Relaxed structures: In0.375Ga0.625As0.8125P0.1875/In0.4375Al0.375Ga0.1875P on GaAs(001)

Each layer is strained to the substrate's lattice, and an alloy is one quasirandom cell.

A superlattice of the two layers (Al11As20Ga19In18P28), relaxed in r2SCAN:
96
Lattice="7.9917 0 0 0 7.9917 0 0 0 34.553" pbc="T T T"
Ga 4.015 0.024 0.628
Ga 4.008 3.976 0.646
Ga 7.978 3.982 0.622
In 7.974 0.005 0.672
As 1.996 3.916 2.043
As 2.118 0.085 2.142
As 5.994 3.939 2.065
As 5.873 0.067 2.183
Ga 2.032 2.029 3.601
Ga 5.959 2.042 3.598
In 2.078 5.967 3.648
In 5.918 5.956 3.682
As 7.987 1.993 4.982
As 4 2.102 5.09
As 0.008 6.021 5.171
P 3.991 5.902 5.289
Ga 3.997 4.004 6.649
In 4.028 0.011 6.686
In 7.948 0.053 6.745
In 0.003 3.963 6.692
As 2.118 3.999 8.201
As 5.877 3.996 8.199
As 2.013 0.003 8.317
P 5.968 0.002 8.318
Ga 2.042 2.034 9.637
Ga 5.948 1.987 9.603
Ga 5.92 6.008 9.648
Ga 2.074 5.964 9.686
As 7.984 2.099 10.956
As 7.984 5.897 11.002
As 4.002 1.99 11.072
P 4.005 6.007 11.107
Ga 4.003 4.015 12.443
In 0.008 0.023 12.504
Ga 7.983 3.974 12.499
Ga 3.993 7.978 12.487
As 2.026 3.935 13.887
As 5.965 3.924 13.891
As 2.104 0.069 14.017
As 5.892 0.083 13.999
Ga 2.05 2.04 15.442
Ga 5.942 2.036 15.446
In 2.077 5.958 15.526
In 5.92 5.966 15.484
As 0 2.097 16.819
As 3.996 2.018 16.962
As 7.973 5.905 17.018
P 4.023 5.989 17.136
In 7.967 0.052 18.449
Al 4.017 4.014 18.417
Al 7.97 3.96 18.423
Al 4.016 7.979 18.41
P 2.001 4.048 19.691
P 5.989 3.956 19.789
P 2.115 7.923 19.804
P 5.867 0.029 19.9
Ga 2.032 5.952 21.114
Al 5.969 5.959 21.124
In 2.045 2.026 21.219
Al 5.951 2.025 21.221
P 0.006 5.985 22.377
P 3.999 5.874 22.489
P 7.894 1.989 22.563
P 4.101 2.1 22.699
Al 4.008 4.056 24.02
In 7.978 4.052 24.015
In 4.01 7.916 24.018
In 7.979 7.918 24.014
P 2.105 4.093 25.432
P 5.883 4.109 25.454
P 1.998 7.887 25.546
P 5.996 7.88 25.569
In 2.034 2.027 26.921
In 5.955 2.031 26.923
Ga 2.032 5.956 26.909
Ga 5.963 5.958 26.914
P 7.981 5.87 28.188
P 4.01 5.989 28.302
P 0 2.107 28.404
P 3.992 1.985 28.521
Al 4.009 4.047 29.705
Al 7.973 4.055 29.715
Al 4.013 7.924 29.737
In 7.969 7.919 29.696
P 2.008 4.13 30.983
P 5.977 4.033 31.071
P 2.086 7.857 31.094
P 5.901 7.961 31.186
In 2.023 2.029 32.403
Al 5.966 2.033 32.417
Ga 2.03 5.957 32.491
Al 5.97 5.962 32.492
P 7.893 2.084 33.776
P 0.003 5.903 33.775
P 4.091 2.014 33.86
P 4 5.978 33.876
